Relaxed surfaces of SnLi2S3 (C2/c)

Miller indices refer to the conventional cell with roughly a = 6.3 Å, b = 10.9 Å, c = 12.2 Å, beta = 99.9°. A slab's termination, or an adsorbate's site, needn't be the most stable one. Unless it was free, the lattice is the bulk crystal's, which may come from another functional.

A (001) slab (32 Li, 48 S and 16 Sn atoms), relaxed in r2SCAN+rVV10 with the first 54 atoms held:
96
Lattice="6.2737 0 0 -0.0065 10.8626 0 0 0 38.0444" pbc="T T F"
Li 1.596 0.925 13.081
Li 4.704 2.716 13.082
Li 1.538 4.507 13.083
Li 4.729 6.356 13.081
Li 1.564 8.147 13.082
Li 4.671 9.938 13.083
S 3.592 0.903 14.601
S 0.556 2.768 14.602
S 3.696 4.463 14.58
S 0.452 6.334 14.601
S 3.69 8.199 14.602
S 0.556 9.894 14.58
Li 5.755 0.903 16.052
Sn 2.613 2.716 16.052
Sn 5.746 4.528 16.052
Li 2.615 6.334 16.052
Sn 5.746 8.147 16.052
Sn 2.606 9.959 16.052
S 1.643 0.904 17.524
S 4.673 2.775 17.503
S 1.538 4.471 17.502
S 4.776 6.335 17.524
S 1.532 8.207 17.503
S 4.672 9.902 17.502
Li 3.66 0.906 19.022
Li 0.524 2.75 19.021
Li 3.655 4.493 19.023
Li 0.519 6.337 19.022
Li 3.658 8.182 19.021
Li 0.514 9.924 19.023
S 5.677 0.908 20.52
S 2.641 2.773 20.542
S 5.78 4.468 20.541
S 2.537 6.339 20.52
S 5.774 8.204 20.542
S 2.64 9.899 20.541
Li 1.564 0.909 21.992
Sn 4.706 2.716 21.992
Sn 1.566 4.527 21.992
Li 4.697 6.341 21.992
Sn 1.566 8.147 21.992
Sn 4.7 9.959 21.992
S 3.727 0.909 23.444
S 3.623 4.475 23.442
S 0.587 6.34 23.444
S 0.483 9.907 23.442
S 0.483 2.781 23.465
S 3.617 8.212 23.465
Li 5.723 0.887 24.964
Li 2.641 2.737 24.962
Li 5.749 4.528 24.963
Li 2.583 6.319 24.964
Li 5.775 8.168 24.962
Li 2.609 9.959 24.963
Li 5.769 0.959 7.493
Li 2.709 6.136 7.466
Li 2.503 9.964 7.535
S 1.608 1.016 8.445
S 1.627 8.037 8.444
S 4.651 9.991 8.443
S 4.753 6.396 8.531
S 4.715 2.733 8.562
S 1.495 4.52 8.571
Sn 3.683 0.936 9.974
Sn 0.492 2.737 10.021
Li 3.64 4.55 10.028
Sn 0.51 6.292 10.011
Sn 3.676 8.1 9.97
Li 0.522 9.967 9.997
S 5.742 8.109 11.438
S 2.689 9.951 11.399
S 5.727 0.943 11.49
S 2.556 2.632 11.488
S 5.8 4.524 11.54
S 2.561 6.42 11.526
S 1.618 0.823 26.518
S 4.653 2.719 26.505
S 1.623 4.612 26.556
S 4.726 6.301 26.555
S 1.484 8.155 26.645
S 4.705 9.997 26.607
Sn 3.669 0.952 28.034
Li 0.539 2.693 28.017
Sn 3.687 4.507 28.024
Li 3.65 8.139 28.048
Sn 0.496 6.307 28.07
Sn 0.497 10.006 28.074
S 5.699 0.847 29.513
S 2.684 2.723 29.473
S 5.738 4.51 29.483
S 2.571 6.228 29.6
S 5.795 8.115 29.601
S 2.545 10.069 29.601
Li 1.669 8.142 30.509
Li 1.47 1.107 30.578
Li 4.684 6.284 30.552
